Relaxed surfaces of ScZr4Te8 (R-3m)

Miller indices refer to the conventional cell with roughly a = 7.9 Å, c = 20.8 Å. A slab's termination, or an adsorbate's site, needn't be the most stable one. Unless it was free, the lattice is the bulk crystal's, which may come from another functional.

A (0001) slab with H added as an adsorbate (1 H, 4 Sc, 32 Te and 16 Zr atoms), relaxed in r2SCAN with the first 27 atoms held:
53
Lattice="8.0291 0 0 0 13.9068 0 0 0 28.9188" pbc="T T F"
Sc 0 13.898 6.931
Te 0 11.397 7.838
Te 2.137 1.289 7.865
Te 5.892 1.289 7.865
Te 4.015 11.59 7.908
Te 0 4.65 7.99
Te 4.015 4.656 8.011
Te 2.007 8.099 7.98
Te 6.022 8.099 7.98
Zr 1.959 12.787 9.622
Zr 6.07 12.787 9.622
Zr 0 2.27 9.691
Zr 2.024 5.817 9.733
Zr 6.006 5.817 9.733
Zr 0 9.335 9.725
Zr 4.015 9.296 9.698
Zr 4.015 2.262 9.759
Te 0 13.893 11.45
Te 4.015 0.001 11.473
Te 2.014 3.448 11.513
Te 6.015 3.448 11.513
Te 0 6.989 11.534
Te 4.015 6.983 11.492
Te 1.979 10.456 11.491
Te 6.05 10.456 11.491
Sc 4.015 11.61 13.147
Sc 0 4.615 13.271
Te 0 2.277 14.895
Te 2.04 5.809 14.902
Te 5.989 5.809 14.902
Te 4.015 9.243 14.895
Te 0 9.257 14.923
Te 1.985 12.755 14.9
Te 6.044 12.755 14.9
Te 4.015 2.323 14.962
Zr 0 0.035 16.676
Zr 4.015 -0.001 16.684
Zr 2 3.475 16.712
Zr 6.029 3.475 16.712
Zr 0 6.947 16.71
Zr 4.015 6.923 16.701
Zr 1.985 10.4 16.707
Zr 6.044 10.4 16.707
Te 0 11.582 18.434
Te 4.015 11.581 18.429
Te 1.931 1.087 18.507
Te 6.098 1.087 18.507
Te 0 4.634 18.472
Te 4.015 4.741 18.52
Te 2.01 8.111 18.455
Te 6.019 8.111 18.455
Sc 4.015 2.323 19.825
H 4.015 2.305 21.635

A (0001) slab with N added as an adsorbate (1 N, 4 Sc, 32 Te and 16 Zr atoms), relaxed in r2SCAN with the first 27 atoms held:
53
Lattice="8.0291 0 0 0 13.9068 0 0 0 28.9188" pbc="T T F"
Sc 0 13.898 6.931
Te 0 11.397 7.838
Te 2.137 1.289 7.865
Te 5.892 1.289 7.865
Te 4.015 11.59 7.908
Te 0 4.65 7.99
Te 4.015 4.656 8.011
Te 2.007 8.099 7.98
Te 6.022 8.099 7.98
Zr 1.959 12.787 9.622
Zr 6.07 12.787 9.622
Zr 0 2.27 9.691
Zr 2.024 5.817 9.733
Zr 6.006 5.817 9.733
Zr 0 9.335 9.725
Zr 4.015 9.296 9.698
Zr 4.015 2.262 9.759
Te 0 13.893 11.45
Te 4.015 0.001 11.473
Te 2.014 3.448 11.513
Te 6.015 3.448 11.513
Te 0 6.989 11.534
Te 4.015 6.983 11.492
Te 1.979 10.456 11.491
Te 6.05 10.456 11.491
Sc 4.015 11.61 13.147
Sc 0 4.615 13.271
Te 0 2.102 14.499
Te 4.015 9.185 14.877
Te 0 9.161 14.991
Te 2.011 12.709 15.01
Te 6.018 12.709 15.01
Te 2.026 5.587 15.088
Te 6.003 5.587 15.088
Te 4.015 2.237 15.222
Zr 4.015 7.037 16.719
Zr 1.969 10.358 16.735
Zr 6.06 10.358 16.735
Zr 0 0.139 16.772
Zr 0 6.802 16.795
Zr 1.705 3.13 16.888
Zr 6.325 3.13 16.888
Zr 4.015 13.859 16.873
N 0 2.145 17.285
Te 4.015 4.618 18.425
Te 2.044 8.048 18.498
Te 5.985 8.048 18.498
Te 4.015 11.4 18.499
Te 0 11.507 18.457
Te 0 4.784 18.757
Te 2.016 0.746 18.897
Te 6.013 0.746 18.897
Sc 4.015 2.298 19.703

A (0001) slab with N added as an adsorbate (1 N, 4 Sc, 32 Te and 16 Zr atoms), relaxed in r2SCAN with the first 27 atoms held:
53
Lattice="8.0291 0 0 0 13.9068 0 0 0 28.9188" pbc="T T F"
Sc 0 13.898 6.931
Te 0 11.397 7.838
Te 2.137 1.289 7.865
Te 5.892 1.289 7.865
Te 4.015 11.59 7.908
Te 0 4.65 7.99
Te 4.015 4.656 8.011
Te 2.007 8.099 7.98
Te 6.022 8.099 7.98
Zr 1.959 12.787 9.622
Zr 6.07 12.787 9.622
Zr 0 2.27 9.691
Zr 2.024 5.817 9.733
Zr 6.006 5.817 9.733
Zr 0 9.335 9.725
Zr 4.015 9.296 9.698
Zr 4.015 2.262 9.759
Te 0 13.893 11.45
Te 4.015 0.001 11.473
Te 2.014 3.448 11.513
Te 6.015 3.448 11.513
Te 0 6.989 11.534
Te 4.015 6.983 11.492
Te 1.979 10.456 11.491
Te 6.05 10.456 11.491
Sc 4.015 11.61 13.147
Sc 0 4.615 13.271
Te 7.961 2.297 14.921
Te 5.951 5.707 14.874
Te 3.932 9.263 14.88
Te 1.965 12.741 14.916
Te 3.945 2.297 14.982
Te 7.982 9.23 15.007
Te 1.842 5.804 15.072
Te 5.988 12.583 15.073
Zr 8.027 0.077 16.664
Zr 4.004 6.899 16.657
Zr 1.928 10.398 16.749
Zr 3.966 13.902 16.734
Zr 1.96 3.376 16.802
Zr 5.905 3.414 16.791
Zr 7.694 7.031 16.932
Zr 5.948 10.066 16.928
N 5.755 7.935 17.235
Te 2.027 8.078 18.425
Te 7.982 11.6 18.401
Te 6.1 1.014 18.546
Te 7.946 4.598 18.537
Te 3.965 11.548 18.486
Te 1.85 1.006 18.594
Te 3.955 4.832 18.557
Te 6.308 8.267 19.239
Sc 3.981 2.339 19.488

A (0001) slab with N added as an adsorbate (1 N, 4 Sc, 32 Te and 16 Zr atoms), relaxed in r2SCAN with the first 27 atoms held:
53
Lattice="8.0291 0 0 0 13.9068 0 0 0 28.9188" pbc="T T F"
Sc 0 13.898 6.931
Te 0 11.397 7.838
Te 2.137 1.289 7.865
Te 5.892 1.289 7.865
Te 4.015 11.59 7.908
Te 0 4.65 7.99
Te 4.015 4.656 8.011
Te 2.007 8.099 7.98
Te 6.022 8.099 7.98
Zr 1.959 12.787 9.622
Zr 6.07 12.787 9.622
Zr 0 2.27 9.691
Zr 2.024 5.817 9.733
Zr 6.006 5.817 9.733
Zr 0 9.335 9.725
Zr 4.015 9.296 9.698
Zr 4.015 2.262 9.759
Te 0 13.893 11.45
Te 4.015 0.001 11.473
Te 2.014 3.448 11.513
Te 6.015 3.448 11.513
Te 0 6.989 11.534
Te 4.015 6.983 11.492
Te 1.979 10.456 11.491
Te 6.05 10.456 11.491
Sc 4.015 11.61 13.147
Sc 0 4.615 13.271
Te 4.015 8.891 14.313
Te 0 2.135 14.861
Te 4.015 2.093 14.984
Te 2.011 12.547 15.015
Te 6.018 12.547 15.015
Te 2.059 5.587 15.081
Te 5.97 5.587 15.081
Te 0 9.113 15.11
N 4.015 9.267 16.444
Zr 4.015 7.18 16.735
Zr 0 13.834 16.735
Zr 1.989 3.114 16.793
Zr 6.04 3.114 16.793
Zr 0 6.762 16.8
Zr 2.147 10.202 16.804
Zr 5.882 10.202 16.804
Zr 4.015 13.775 16.826
Te 4.015 4.67 18.359
Te 0 4.391 18.52
Te 0 11.388 18.459
Te 1.942 7.9 18.623
Te 6.087 7.9 18.623
Te 1.881 0.842 18.662
Te 6.148 0.842 18.662
Te 4.015 11.523 18.675
Sc 4.015 2.251 19.479

A (0001) slab (4 Sc, 32 Te and 16 Zr atoms), relaxed in r2SCAN with the first 27 atoms held:
52
Lattice="8.0291 0 0 0 13.9068 0 0 0 28.9188" pbc="T T F"
Sc 0 13.898 6.931
Te 0 11.397 7.838
Te 2.137 1.289 7.865
Te 5.892 1.289 7.865
Te 4.015 11.59 7.908
Te 0 4.65 7.99
Te 4.015 4.656 8.011
Te 2.007 8.099 7.98
Te 6.022 8.099 7.98
Zr 1.959 12.787 9.622
Zr 6.07 12.787 9.622
Zr 0 2.27 9.691
Zr 2.024 5.817 9.733
Zr 6.006 5.817 9.733
Zr 0 9.335 9.725
Zr 4.015 9.296 9.698
Zr 4.015 2.262 9.759
Te 0 13.893 11.45
Te 4.015 0.001 11.473
Te 2.014 3.448 11.513
Te 6.015 3.448 11.513
Te 0 6.989 11.534
Te 4.015 6.983 11.492
Te 1.979 10.456 11.491
Te 6.05 10.456 11.491
Sc 4.015 11.61 13.147
Sc 0 4.615 13.271
Te 0.006 2.314 14.941
Te 2.034 5.78 14.916
Te 5.996 5.776 14.921
Te 4.01 9.228 14.875
Te 8.027 9.233 14.921
Te 2.001 12.767 14.903
Te 6.033 12.754 14.892
Te 4.018 2.329 14.958
Zr 8.01 0.036 16.648
Zr 4.032 0.041 16.714
Zr 0.001 6.925 16.722
Zr 4.01 6.882 16.69
Zr 1.986 10.398 16.681
Zr 6.027 10.382 16.681
Zr 5.979 3.447 16.783
Zr 2.066 3.457 16.78
Te 2.008 8.12 18.441
Te 6.023 8.116 18.444
Te 4.013 11.572 18.418
Te 8.024 11.563 18.397
Te 1.876 1.034 18.519
Te 6.154 1.039 18.541
Te 0.005 4.628 18.505
Te 4.022 4.821 18.58
Sc 4.008 2.314 19.473
